Relaxed structures from a DFT study of one Rh atom on free-standing graphene with a six-atom hole (one ring) whose 6 rim atoms are replaced by O

They can include metastable forms and reference structures, such as a clean host or a free molecule. Learned potentials proposed many of the starting structures, and made any amorphous part.

A slab (C60O6Rh, net moment 3 μB), relaxed in r2SCAN+rVV10:
67
Lattice="14.7285 0 0 -7.3642 12.7552 0 0 0 14" pbc="T T F"
O 12.266 1.388 5.925
O 0.028 2.825 5.923
C 3.64 0.705 5.974
C 6.12 0.707 5.979
C 8.599 0.705 5.988
C 11.074 0.694 5.982
O 2.448 1.418 5.97
C 4.885 1.403 5.976
C 7.359 1.419 5.983
C 9.833 1.397 5.994
C 2.442 2.808 5.979
C 4.899 2.828 5.976
C 7.358 2.828 5.978
C 9.819 2.826 6.002
C 1.224 3.511 5.981
C 3.662 3.534 5.979
C 6.122 3.537 5.976
C 8.594 3.538 5.985
C 1.235 4.936 5.994
C 11.047 4.944 6.029
C 3.676 4.953 5.981
C 6.13 4.965 5.978
C 8.593 4.962 5.989
C -2.443 5.659 6.029
C 0.005 5.664 6.002
C 2.453 5.66 5.987
C 4.912 5.671 5.978
C 7.361 5.685 5.982
C 9.816 5.665 6
C -2.452 7.086 6
C 0.002 7.081 5.985
C 2.454 7.091 5.983
C 4.914 7.1 5.979
C 7.361 7.1 5.981
C 9.812 7.099 5.991
C -3.692 7.806 5.991
C -1.232 7.793 5.99
C 1.234 7.795 5.978
C 3.69 7.807 5.98
C 6.135 7.824 5.978
C 8.593 7.823 5.983
C -3.709 9.223 5.983
C -1.242 9.222 5.982
C 1.238 9.22 5.977
C 3.704 9.225 5.977
C 8.574 9.248 5.979
C 6.151 9.251 5.976
C -2.468 9.929 5.981
C -0.003 9.928 5.978
C 2.463 9.925 5.977
O 7.364 9.932 5.976
C -4.934 9.953 5.979
C 4.931 9.954 5.975
O -4.921 11.342 5.976
C -0.005 11.335 5.979
C 2.47 11.35 5.979
O 4.91 11.343 5.972
C -2.481 11.353 5.978
C -1.244 12.048 5.979
C 1.234 12.047 5.981
C 3.71 12.043 5.98
C -3.725 12.053 5.976
C 11.046 3.527 6.061
C -1.216 4.952 6.061
C 12.279 2.768 6.211
C -1.174 3.504 6.211
Rh -1.924 3.333 8.077

A slab (C60O6Rh, net moment 3 μB), relaxed in r2SCAN+rVV10:
67
Lattice="14.7285 0 0 -7.3642 12.7552 0 0 0 14" pbc="T T F"
O 12.462 2.038 6.066
C 12.374 2.906 7.078
O 0.017 2.904 7.387
C 11.076 3.544 7.43
C -1.158 3.641 7.404
O 2.439 1.419 7.604
C 2.44 2.809 7.623
C 9.869 2.801 7.554
C 1.237 3.535 7.568
C 8.626 3.512 7.625
C 8.606 4.942 7.647
C 11.053 4.948 7.571
C -1.203 4.995 7.623
C -2.454 5.683 7.627
C 3.633 0.701 7.67
C 6.118 0.695 7.714
C 8.606 0.682 7.731
Rh 12.878 1.019 7.68
C 4.883 1.394 7.684
C 7.366 1.4 7.699
C 9.863 1.358 7.676
C 4.905 2.817 7.684
C 7.379 2.809 7.672
C 3.668 3.526 7.684
C 6.138 3.519 7.688
C 3.683 4.942 7.723
C 6.14 4.945 7.706
C 1.243 4.953 7.679
C 0.024 5.69 7.715
C 2.462 5.656 7.744
C 4.92 5.65 7.74
C 7.37 5.663 7.697
C 9.817 5.661 7.653
C -2.466 7.093 7.713
C 7.362 7.079 7.737
C 9.805 7.093 7.707
C -3.707 7.809 7.722
C 8.584 7.812 7.738
C -3.728 9.223 7.745
C -4.953 9.95 7.745
O -4.941 11.342 7.731
C -3.742 12.05 7.715
C 11.049 0.57 7.794
C 0 7.086 7.78
C 2.451 7.077 7.805
C 4.914 7.076 7.783
C -1.243 7.796 7.772
C 1.228 7.78 7.82
C 3.688 7.78 7.823
C 6.133 7.798 7.78
C -1.26 9.215 7.795
C 1.213 9.191 7.849
C 6.139 9.221 7.818
C 8.56 9.238 7.763
C -2.488 9.927 7.767
C -0.023 9.914 7.825
O 7.345 9.917 7.802
C -2.5 11.348 7.751
C -0.029 11.321 7.802
C -1.262 12.038 7.755
C 1.208 12.022 7.806
C 3.688 9.189 7.864
C 2.434 9.872 7.875
C 4.916 9.909 7.869
C 2.414 11.278 7.864
O 4.864 11.292 7.934
C 3.62 11.957 7.872

A slab (C60O6Rh), relaxed in r2SCAN+rVV10:
67
Lattice="14.7285 0 0 -7.3642 12.7552 0 0 0 14" pbc="T T F"
Rh 0.333 0.569 7.003
C 3.677 0.735 7.003
C 6.147 0.748 7.004
C 8.626 0.748 7.004
C 11.102 0.742 7.002
C 4.912 1.444 7.003
C 9.864 1.444 7.003
O 2.467 1.451 7.002
C 7.387 1.46 7.003
O 12.308 1.45 7.001
C 12.315 2.846 7
O 0.021 2.863 7.002
C 2.455 2.857 7.001
C 4.922 2.87 7.001
C 7.386 2.871 7
C 9.851 2.869 7
C -1.204 3.553 7
C 1.245 3.555 7.001
C 3.687 3.574 7.001
C 6.15 3.578 6.999
C 8.624 3.578 6.999
C 11.088 3.571 7
C -1.207 4.977 7
C 1.25 4.981 7.001
C 3.698 4.993 7
C 6.155 5.006 6.998
C 8.618 5.005 6.998
C 11.075 4.992 6.999
C -2.428 5.699 6.999
C 0.022 5.698 7
C 2.473 5.7 7.001
C 4.935 5.712 6.999
C 7.387 5.724 6.997
C 9.839 5.71 6.998
C -2.432 7.129 6.999
C 0.022 7.116 7
C 2.476 7.131 7.001
C 4.938 7.143 6.998
C 7.386 7.143 6.996
C 9.836 7.14 6.997
C -3.667 7.846 6.998
C -1.21 7.833 7
C 1.255 7.834 7.001
C 3.714 7.849 7
C 6.16 7.865 6.997
C 8.615 7.863 6.997
C -3.683 9.266 6.999
C -1.215 9.26 7.001
C 1.261 9.261 7.002
C 3.729 9.269 7.001
C 6.174 9.293 6.997
C 8.6 9.289 6.997
C -4.911 9.988 6.999
C -2.443 9.967 7.001
C 0.023 9.968 7.003
C 2.49 9.969 7.003
C 4.958 9.995 6.999
O 7.389 9.98 6.995
O -4.9 11.386 7.001
C -2.454 11.39 7.003
C 0.023 11.378 7.004
C 2.5 11.394 7.004
O 4.945 11.39 7.002
C -3.695 12.09 7.003
C -1.217 12.089 7.004
C 1.263 12.09 7.005
C 3.742 12.093 7.003
